Relaxed structures: Cr(110) on TiAl-ended Ti3AlC(001) (antiperovskite structure)

The metal film is strained to fit the substrate, and the learned potential PET-MAD placed it. DFT then relaxed the substrate's upper half and the film's two nearest planes, with the rest of the film rigid.

The substrate's slab alone (6 Al, 6 C and 18 Ti atoms), relaxed in r2SCAN+rVV10:
30
Lattice="4.1604 4.1604 0 -8.3208 4.1604 0 0 0 25.4158" pbc="T T F"
C -2.08 2.08 5.5
C 2.081 2.081 5.5
C -2.08 6.241 5.5
Ti -4.161 2.08 5.815
Ti 0 2.08 5.815
Ti -6.241 4.16 5.813
Ti -2.08 4.16 5.813
Ti 2.08 4.16 5.813
Ti -4.161 6.241 5.815
Al 0 0 7.747
Ti -2.08 2.08 7.747
Ti 2.08 2.08 7.747
Al -4.16 4.16 7.747
Al 0 4.16 7.747
Ti -2.08 6.241 7.747
Ti -4.16 2.08 9.827
C -2.08 2.08 9.827
Ti 0 2.08 9.827
C 2.08 2.08 9.827
Ti -6.241 4.16 9.827
Ti -2.08 4.16 9.827
Ti 2.08 4.16 9.827
Ti -4.16 6.241 9.827
C -2.08 6.241 9.827
Al 0 0 11.765
Al -4.16 4.16 11.765
Al 0 4.16 11.765
Ti -2.081 2.08 11.875
Ti 2.08 2.08 11.875
Ti -2.081 6.241 11.875

The strained film alone (32 Cr atoms), relaxed in r2SCAN+rVV10:
32
Lattice="4.1604 4.1604 0 -8.3208 4.1604 0 0 0 25.4158" pbc="T T F"
Cr 1.208 1.627 14.116
Cr -1.392 2.147 14.116
Cr -3.993 2.667 14.116
Cr 3.288 3.707 14.116
Cr 0.688 4.227 14.116
Cr -1.912 4.747 14.116
Cr -4.513 5.267 14.116
Cr -2.432 7.347 14.116
Cr 0.168 0.587 16.17
Cr 2.248 2.667 16.17
Cr -0.352 3.187 16.17
Cr -2.953 3.707 16.17
Cr -5.553 4.227 16.17
Cr 1.728 5.267 16.17
Cr -0.873 5.787 16.17
Cr -3.473 6.307 16.17
Cr 1.208 1.627 18.234
Cr -1.393 2.147 18.234
Cr -3.993 2.667 18.234
Cr 3.288 3.707 18.234
Cr 0.687 4.227 18.234
Cr -1.913 4.747 18.234
Cr -4.513 5.267 18.234
Cr -2.433 7.347 18.234
Cr 0.167 0.587 20.317
Cr 2.248 2.667 20.317
Cr -0.353 3.187 20.317
Cr -2.953 3.707 20.317
Cr -5.553 4.227 20.317
Cr 1.728 5.267 20.317
Cr -0.873 5.787 20.317
Cr -3.473 6.307 20.317
